Relaxed structures: amorphous Ti48Nb36Ta16 oxide

A learned potential made each cell by melting and quenching, and DFT then relaxed it at 0 K.

A cell of the glass, with its volume free (Nb11O70Ta5Ti15), relaxed in r2SCAN+rVV10:
101
Lattice="10.9112 0 0 0 10.9112 0 0 0 10.9112" pbc="T T T"
O 2.143 9.144 0.04
O 1.026 2.272 0.053
Ta 2.597 1.463 0.635
O 3.418 5.514 0.614
Ta 5.93 10.664 0.697
O 7.17 1.386 0.76
O 9.337 2.952 1.029
O 0.939 6.821 1.019
O 3.361 3.037 1.096
O 8.186 7.768 1.205
O 4.396 0.724 1.422
O 6.933 4.328 1.468
Nb 4.928 4.368 1.59
Ti 10.104 7.458 1.611
O 1.517 0.412 1.915
O 5.603 6.31 1.869
Nb 7.743 2.769 2.009
Ti 2.274 6.049 2.023
O 6.28 9.452 2.081
O 9.796 5.846 2.41
Nb 6.686 7.605 2.554
O 5.431 2.813 2.656
O 10.577 8.888 2.697
O 1.213 4.823 2.968
O 3.66 4.876 3.04
O 2.604 7.551 3.021
Nb 0.453 10.522 3.211
Ti 4.39 1.315 3.344
O 7.434 1.394 3.399
O 3.857 10.335 3.378
O 8.925 3.349 3.63
O 2.944 2.216 3.717
Ti 10.285 4.66 3.698
O 10.092 0.76 3.892
O 7.819 7.124 3.932
O 5.304 7.966 3.998
Nb 3.634 8.704 4.116
Nb 2.487 4.043 4.523
O 1.555 10.194 4.615
Ti 8.619 1.623 4.71
O 0.522 3.454 4.789
O 5.173 0.804 4.956
O 9.929 5.816 5.142
O 6.937 4.951 5.267
O 4.214 4.164 5.422
O 1.979 5.629 5.484
O 7.92 10.802 5.519
Ti 7.947 6.435 5.673
O 0.718 8.041 5.905
O 3.231 8.753 5.942
O 7.115 2.298 6.119
O 9.45 2.56 6.275
O 2.266 2.774 6.253
Ti 5.426 5.06 6.345
Ti 0.47 6.324 6.281
O 8.654 8.142 6.343
Nb 6.276 0.605 6.377
O 6.239 6.921 6.54
O 10.713 10.513 6.581
Ti 0.312 2.992 6.705
Ta 1.568 9.601 6.652
Nb 9.033 9.798 7.047
O 0.349 4.644 7.334
O 8.488 5.234 7.302
O 2.793 0.099 7.418
Ti 8.033 3.414 7.448
O 5.587 9.986 7.374
O 4.215 5.973 7.649
O 4.835 1.537 7.669
O 6.089 4.01 7.733
Ti 2.7 2.034 7.842
O 7.835 0.262 7.919
O 10.854 6.86 8.105
O 0.949 2.08 8.225
Nb 5.374 7.625 8.182
O 1.209 9.061 8.401
O 3.833 8.709 8.482
O 9.489 3.441 8.684
O 3.501 3.55 8.73
Ta 9.857 5.436 8.834
O 9.32 9.253 8.779
Nb 4.324 10.551 8.782
O 6.945 8.238 8.894
O 7.34 2.538 9.07
Ti 5.499 2.74 9.096
Ta 3.761 5.355 9.529
O 2.257 6.462 9.483
Ti 7.946 0.757 9.718
O 5.732 0.843 9.768
O 3.143 0.989 9.771
O 8.605 6.447 9.79
O 5.207 6.581 9.782
O 9.604 1.153 9.995
Nb 1.203 8.03 10.031
Ti 8.396 8.283 10.117
O 10.811 4.714 10.295
Ti 10.348 2.873 10.407
O 5.186 3.986 10.485
O 4.817 9.662 10.486
O 7.594 10.017 10.666
O 10.276 8.263 10.783

A cell of the glass, with its volume free (Nb11O70Ta5Ti15), relaxed in r2SCAN+rVV10:
101
Lattice="10.9461 0 0 0 10.9461 0 0 0 10.9461" pbc="T T T"
Nb 1.037 2.488 0.061
Nb 0.695 5.905 0.104
Ti 8.459 5.38 0.209
O 10.119 9.721 0.213
O 2.791 2.817 0.46
Ta 4.056 4.408 0.463
Nb 8.537 1.631 0.726
O 2.384 5.313 0.652
O 7.303 9.277 0.731
Ti 5.62 10.181 0.651
O 4.984 6.062 0.906
O 8.171 3.378 1.204
O 9.977 5.336 1.376
Nb 6.204 7.423 1.374
O 0.853 7.119 1.548
O 0.056 2.391 1.657
O 7.332 5.522 1.793
O 9.335 7.985 1.816
O 5.019 8.808 1.81
O 4.948 0.419 1.96
O 9.249 0.426 2.005
Ti 10.142 9.575 2.18
O 4.24 4.096 2.449
O 1.042 10.456 2.524
Ti 10.679 6.537 2.875
Ti 8.049 4.382 3.015
O 0.83 4.878 2.995
O 7.062 7.66 3.07
O 7.114 1.315 3.351
O 1.983 2.222 3.501
O 9.269 2.911 3.522
Nb 0.374 3.187 3.455
O 10.924 8.376 3.523
Ta 5.403 0.519 3.741
O 8.917 9.954 3.935
Nb 1.651 0.333 4.018
O 9.073 5.586 3.99
Ta 8.89 1 4.094
O 6.625 4.182 4.135
Nb 4.761 4.204 4.183
O 6.086 9.779 4.206
O 4.647 2.243 4.316
O 10.827 1.141 4.377
O 3.522 0.141 4.536
Ti 7.474 8.686 4.487
O 4.43 6.023 4.652
O 0.24 6.432 4.894
Ti 0.027 8.167 5.342
O 1.158 9.857 5.333
O 0.187 3.788 5.358
O 6.581 7.421 5.609
O 8.418 1.257 5.825
O 9.219 7.761 5.832
O 3.62 8.623 5.792
O 3.846 3.672 5.947
O 5.775 0.882 5.986
Nb 9.488 5.597 6.029
Nb 4.672 7.253 6.119
O 2.039 1.607 6.158
Ta 4.066 1.645 6.254
O 8.623 3.974 6.447
O 7.629 9.642 6.422
Ti 1.029 3.03 6.757
O 1.216 7.858 6.861
Nb 2.092 9.702 7.127
Ti 7.471 0.404 7.214
O 3.49 6.213 7.24
O 10.801 5.619 7.346
Ti 7.56 7.995 7.329
O 8.14 6.181 7.372
O 3.629 10.866 7.357
O 5.843 4.774 7.459
O 10.701 2.256 7.743
O 2.006 4.254 7.734
Ti 4.088 4.374 7.839
Ti 1.567 6.196 7.77
O 5.65 8.174 7.768
Ti 7.506 4.158 7.925
O 0.625 10.405 7.931
O 4.368 2.385 8.062
O 8.877 0.205 8.341
O 7.024 2.338 8.316
O 6.128 10.846 8.4
O 2.963 8.799 8.584
Ti 10.521 0.807 8.767
Ta 4.695 9.594 8.846
O 8.324 8.623 8.872
O 1.396 6.676 9.447
Ti 5.696 1.7 9.55
O 3.953 4.859 9.54
O 8.145 4.514 9.6
O 1.132 1.021 9.908
O 4.555 0.149 10.203
O 9.711 1.778 10.303
O 0.41 4.106 10.292
O 9.823 6.774 10.346
O 5.264 8.681 10.351
O 5.356 3.046 10.669
Nb 8.866 8.417 10.658
O 7.413 6.94 10.814
O 6.962 0.898 10.937

A cell of the glass, with its volume free (Nb11O68Ta5Ti14), relaxed in r2SCAN+rVV10:
98
Lattice="10.715 0 0 0 10.715 0 0 0 10.715" pbc="T T T"
Nb 4.603 2.206 0.232
O 1.708 10.519 0.344
O 1.429 3.793 0.388
Ti 7.832 3.84 0.533
O 6.773 5.612 0.556
O 9.525 4.362 0.734
O 8.459 1.846 0.826
Nb 0.231 8.863 0.843
Nb 7.447 7.962 0.971
Ti 4.815 5.775 1.117
O 7.539 9.749 1.109
O 5.849 1.244 1.248
O 3.143 1.775 1.245
O 4.738 3.981 1.319
O 9.467 7.713 1.372
O 5.585 7.797 1.544
O 9.954 10.48 1.481
O 3.129 6.369 1.778
Ta 0.391 4.25 1.874
O 0.633 6.178 2.129
Ti 2.58 0.198 2.175
O 1.683 8.913 2.232
O 7.223 3.685 2.264
Ti 9.255 1.15 2.508
O 10.566 2.468 2.474
O 4.175 10.405 2.505
O 7.627 7.22 2.887
Ti 5.851 0.639 2.986
O 5.365 5.743 3.021
Ti 9.467 6.664 3.103
Nb 2.17 7.219 3.112
O 7.653 0.997 3.26
O 9.529 4.86 3.252
Nb 5.891 3.948 3.523
O 1.518 3.948 3.551
Ta 5.722 7.82 3.563
O 1.979 0.97 3.657
O 5.196 2.182 3.771
O 6.106 9.584 3.798
O 0.157 7.783 3.909
O 3.796 7.847 3.857
O 10.241 0.445 4.033
Ti 0.88 2.303 4.292
O 7.097 4.293 4.849
O 1.854 6.297 4.923
O 9.907 2.952 5.038
O 9.106 6.468 4.963
O 8.404 8.891 5.09
Ti 9.055 4.465 5.229
O 4.311 4.71 5.302
O 6.237 7.128 5.295
Nb 9.562 10.34 5.548
Ti 2.463 4.49 5.644
O 1.92 2.786 5.737
Nb 0.146 7.072 5.728
O 8.048 0.686 5.899
O 0.129 8.935 6.268
O 10.652 5.201 6.396
Ti 5.357 5.866 6.442
O 10.636 0.906 6.65
Ti 7.617 8.139 6.59
O 8.305 4.392 6.99
O 6.299 9.425 6.964
O 4.079 6.872 7.195
O 9.355 7.216 7.219
O 6.04 1.822 7.418
O 2.466 4.674 7.444
Ta 7.156 0.266 7.546
O 6.801 6.73 7.574
O 1.352 7.353 7.593
O 8.776 9.577 7.592
O 5.679 4.64 7.845
O 8.553 2.046 8.041
Nb 7.025 3.303 8.131
Nb 10.527 1.846 8.228
Ti 9.63 5.331 8.189
O 0.975 9.999 8.388
Nb 10.442 8.474 8.455
O 0.044 3.793 8.611
Nb 2.919 7.174 8.663
O 1.773 1.867 8.804
O 3.317 8.972 9.083
Ta 2.089 3.951 9.245
O 8.049 4.797 9.309
O 10.111 6.607 9.311
O 7.259 0.165 9.441
Ti 6.498 6.123 9.36
Ta 2.46 10.713 9.385
O 4.166 0.824 9.625
O 3.813 3.465 9.597
O 10.111 0.982 9.749
O 2.235 5.81 9.751
O 7.294 7.711 9.835
O 4.745 6.389 9.927
O 6.53 2.992 9.973
O 9.627 9.266 10.037
O 1.096 8.092 10.156
Ti 8.595 0.243 10.629

A cell of the glass, with its volume free (Nb11O70Ta5Ti15), relaxed in r2SCAN+rVV10:
101
Lattice="11.1089 0 0 0 11.1089 0 0 0 11.1089" pbc="T T T"
O 4.189 5.332 0.206
O 3.775 9.065 0.19
Ti 6.778 0.678 0.339
O 6.704 9.967 0.311
O 0.026 2.218 0.694
O 0.396 7.633 0.686
O 8.526 1.37 0.885
Ti 5.631 5.929 1.194
Ti 5.161 9.477 1.196
Ta 7.974 3.317 1.288
O 5.016 0.287 1.361
O 6.359 2.241 1.475
O 1.958 5.172 1.51
O 5.869 7.702 1.7
O 1.74 9.373 1.771
O 6.842 4.699 1.966
O 10.034 10.577 2.035
Nb 10.271 1.338 2.108
O 3.797 3.02 2.192
Nb 0.535 6.44 2.236
O 10.115 5.666 2.283
O 0.98 0.634 2.489
O 9.262 3.161 2.628
Ta 4.902 1.638 2.803
O 4.595 5.47 2.88
Ti 2.918 4.477 3.053
O 4.765 9.355 3.124
Ti 0.385 9.93 3.072
O 0.443 7.965 3.49
O 3.359 0.853 3.688
Nb 6.293 8.169 3.738
O 1.893 3.22 3.829
O 1.695 5.88 3.817
O 6.784 6.404 3.79
O 7.91 8.946 3.787
O 10.762 1.909 3.961
O 5.796 2.887 3.987
Ti 1.576 1.484 4.135
O 5.703 0.329 4.198
O 8.213 1.518 4.347
Nb 5.872 4.732 4.28
O 1.658 10.393 4.434
Ti 3.464 10.111 4.515
O 10.234 10.077 4.533
O 3.014 8.199 4.684
Ti 9.33 2.91 4.76
O 7.839 4.162 4.85
O 3.95 4.522 5.033
Nb 1.524 7.283 5.181
Ti 7.004 0.69 5.367
Ta 9.116 9.013 5.534
O 10.087 4.646 5.621
O 5.802 8.23 5.589
O 8.624 7.099 5.67
O 11.029 8.056 5.897
O 1.56 1.609 5.966
O 7.756 10.299 6.005
O 6.218 5.413 6.077
Ti 8.249 5.46 6.247
O 1.562 5.489 6.295
O 3.649 10.446 6.254
O 9.829 1.981 6.379
Ti 3.246 4.69 6.742
O 6.537 1.798 6.809
O 4.023 6.386 6.894
Ti 5.77 7.104 7.023
O 1.996 7.984 7.119
Ti 10.975 4.934 7.204
Ta 0.252 1.508 7.338
O 9.552 9.221 7.437
O 0.777 10.632 7.378
O 4.117 3.303 7.587
Ti 0.18 8.918 7.687
O 0.597 3.435 7.8
O 9.092 4.852 7.876
O 7.269 6.53 7.931
Ti 2.959 10.929 7.908
O 11.085 6.638 8.155
Ta 5.561 2.239 8.291
O 4.46 0.676 8.443
Nb 3.182 7.464 8.496
O 4.98 7.949 8.505
O 2.014 1.345 8.562
O 2.85 5.408 8.747
O 6.486 3.916 8.823
O 2.787 9.453 8.993
O 10.674 1.39 9.212
Nb 7.669 5.26 9.423
O 0.28 8.774 9.611
O 6.435 1.466 9.901
Nb 10.84 6.853 10.027
O 9.073 6.608 10.139
Nb 1.069 1.587 10.29
O 2.33 7.221 10.255
O 2.374 3.092 10.532
O 0.526 5.204 10.464
Nb 2.489 4.926 10.603
O 6.555 6.03 10.684
O 8.48 4.01 10.759
O 1.521 11.011 10.849
Nb 1.853 9.077 11.079

A cell of the glass, with its volume free (Nb11O70Ta5Ti15), relaxed in r2SCAN+rVV10:
101
Lattice="10.7911 0 0 0 10.7911 0 0 0 10.7911" pbc="T T T"
O 5.508 8.843 0.107
O 8.152 8.163 0.154
O 9.35 4.358 0.346
O 0.304 9.512 0.436
O 3.656 2.984 0.466
O 2.481 0.476 0.736
Ti 4.065 7.386 0.771
Nb 5.309 2.49 0.946
O 6.507 4.127 0.91
O 8.69 0.13 0.959
Ti 2.052 9.424 0.952
O 0.041 1.654 1.074
Nb 1.825 2.136 1.067
O 5.938 6.651 1.103
O 2.215 7.528 1.294
Ti 5.405 10.211 1.378
O 1.101 4.823 1.567
O 3.812 5.817 1.927
O 4.037 9.122 2.051
O 4.822 1.079 2.21
Ti 5.662 5.287 2.353
O 7.468 1.989 2.469
O 6.724 9.982 2.573
Ti 8.24 0.166 2.684
O 4.926 3.497 2.769
O 1.752 9.634 2.837
O 2.289 2.364 2.878
Nb 1.932 6.102 2.872
O 9.568 9.655 3.224
O 7.284 4.652 3.324
Ti 3.872 2.213 3.747
O 5.776 6.622 3.691
O 0.642 7.222 3.781
Ti 7.951 2.915 3.952
O 3.277 7.215 4.033
O 9.825 3.148 4.089
O 2.007 4.82 4.129
Nb 3.465 9.498 4.096
Nb 0.336 9.459 4.174
O 3.841 0.478 4.443
O 8.888 6.818 4.352
O 8.649 1.054 4.474
O 0.527 0.476 4.567
Ti 7.317 6.011 4.67
O 4.936 8.809 5.085
Ti 10.382 1.892 5.282
O 3.449 3.066 5.282
O 2.159 9.229 5.289
O 5.369 4.971 5.404
Nb 4.488 6.748 5.41
O 6.772 2.359 5.461
Ti 10.245 6.851 5.541
O 7.829 4.611 5.82
Ti 2.089 4.077 5.934
O 10.522 8.662 5.891
O 7.132 10.087 5.941
O 0.182 5.019 5.962
O 6.533 7.168 6.058
Ti 7.815 1.017 6.338
O 3.051 5.769 6.333
O 1.061 2.489 6.492
O 9.643 0.263 6.631
O 9.198 2.606 6.624
Nb 6.09 3.986 6.895
Nb 6.095 8.879 6.865
O 9.204 6.42 6.983
Ta 9.46 4.514 7.129
O 4.354 7.747 7.198
O 5.067 2.495 7.374
O 1.773 10.008 7.741
Nb 10.668 10.097 7.831
O 2.46 4.014 7.859
O 4.796 10.123 7.949
O 6.972 0.894 7.97
O 5.091 5.076 8.016
O 7.659 3.992 8.16
O 2.184 7.391 8.22
Ti 3.106 8.947 8.332
Ti 1.711 2.318 8.441
Nb 3.239 5.824 8.458
O 6.911 8.329 8.469
O 10.454 8.279 8.475
Ta 5.219 1.154 8.727
O 10.387 4.488 8.733
O 3.227 1.447 8.783
O 0.33 0.991 8.907
O 9.336 10.191 9.347
O 6.047 2.741 9.826
O 7.479 5.796 9.8
O 4.51 6.787 9.81
O 8.667 2.225 9.941
O 2.156 5.477 9.908
O 1.291 3.091 10.138
Ta 6.604 7.409 10.136
Ta 7.713 3.913 10.164
O 3.04 9.024 10.192
Ta 9.882 8.437 10.269
Ti 9.734 0.952 10.467
Nb 0.32 4.909 10.616
O 10.615 6.742 10.643
O 5.406 0.654 10.666

A cell of the glass, with its volume free (Nb11O70Ta5Ti15), relaxed in r2SCAN+rVV10:
101
Lattice="10.8722 0 0 0 10.8722 0 0 0 10.8722" pbc="T T T"
O 0.078 4.916 0.309
O 4.842 5.452 0.368
O 4.955 0.564 0.458
O 0.225 1.889 0.515
O 8.648 4.123 0.735
O 9.854 7.299 0.743
Ti 3.142 6.817 0.809
Nb 7.457 2.102 0.973
O 5.964 8.82 1.02
O 0.101 10.048 1.037
Ti 10.343 3.307 1.292
O 1.733 7.813 1.333
Ta 4.295 3.985 1.48
O 5.98 3.09 1.599
O 2.521 5.057 1.715
O 7.027 0.555 1.779
Ti 5.453 10.277 1.892
O 3.279 2.396 2.03
Nb 10.736 8.498 2.009
O 8.983 2.234 2.154
O 3.641 9.928 2.285
O 3.985 7.254 2.356
O 9.048 8.969 2.702
O 7.254 6.955 2.77
O 0.053 3.705 2.95
O 4.85 4.789 3.115
Ti 2.904 8.557 3.103
Ti 1.353 5.046 3.158
O 0.104 6.435 3.153
O 0.963 8.812 3.613
O 6.37 9.669 3.594
O 4.89 0.826 3.747
O 7.725 4.255 3.662
O 1.789 0.804 3.833
Nb 3.248 1.868 3.807
Nb 6.504 5.539 3.795
Ti 8.929 2.551 4.077
O 2.416 3.702 4.141
Ta 7.811 8.363 4.078
O 7.444 1.588 4.32
O 9.987 1.07 4.366
O 2.07 6.002 4.686
O 3.662 8.616 4.777
Nb 6.309 0.283 5.028
Ti 0.199 7.177 4.971
O 9.488 8.071 4.969
O 7.03 6.894 5.171
Nb 0.538 0.433 5.419
O 4.081 2.682 5.491
O 5.309 5.2 5.472
O 9.24 3.575 5.581
Nb 3.349 4.779 5.608
O 7.519 9.739 5.663
O 2.283 10.649 6.096
O 0.787 2.057 6.218
O 10.283 5.973 6.171
O 1.103 8.13 6.241
Ti 3.568 9.494 6.351
O 4.917 10.857 6.35
O 6.566 1.794 6.62
O 10.583 10.207 6.697
O 3.743 6.366 6.925
Ti 5.867 6.392 6.923
O 2.424 4.104 6.98
O 5.919 8.18 7.001
Ti 4.818 2.112 7.141
Nb 9.21 4.694 7.063
O 7.504 5.461 7.314
Ti 7.466 9.16 7.653
O 9.019 8.2 7.84
Nb 10.865 8.574 7.757
O 5.001 3.788 7.871
O 0.128 4.136 7.929
O 8.023 0.003 7.985
Ta 1.449 2.571 7.993
O 8.696 2.982 8.036
O 3.184 8.815 8.03
O 3.15 1.684 8.12
Nb 7.503 1.711 8.549
O 1.101 6.974 8.489
Ti 3.252 7.113 8.584
O 0.332 1.273 8.789
O 5.528 1.25 8.831
O 5.309 6.319 8.831
O 9.622 5.727 9.117
O 6.671 8.931 9.301
O 0.353 9.554 9.289
Nb 0.82 5.201 9.437
O 1.735 3.531 9.628
Ti 5.393 4.449 9.554
O 6.784 3.401 9.877
O 2.6 5.855 9.947
Ti 4.097 1.326 10.036
O 8.216 1.298 10.296
O 3.981 7.876 10.335
Ta 0.685 0.283 10.407
O 2.484 0.357 10.422
Ti 5.897 7.781 10.387
O 4.203 3.148 10.467
O 7.24 6.478 10.627
Ta 8.947 5.856 10.856
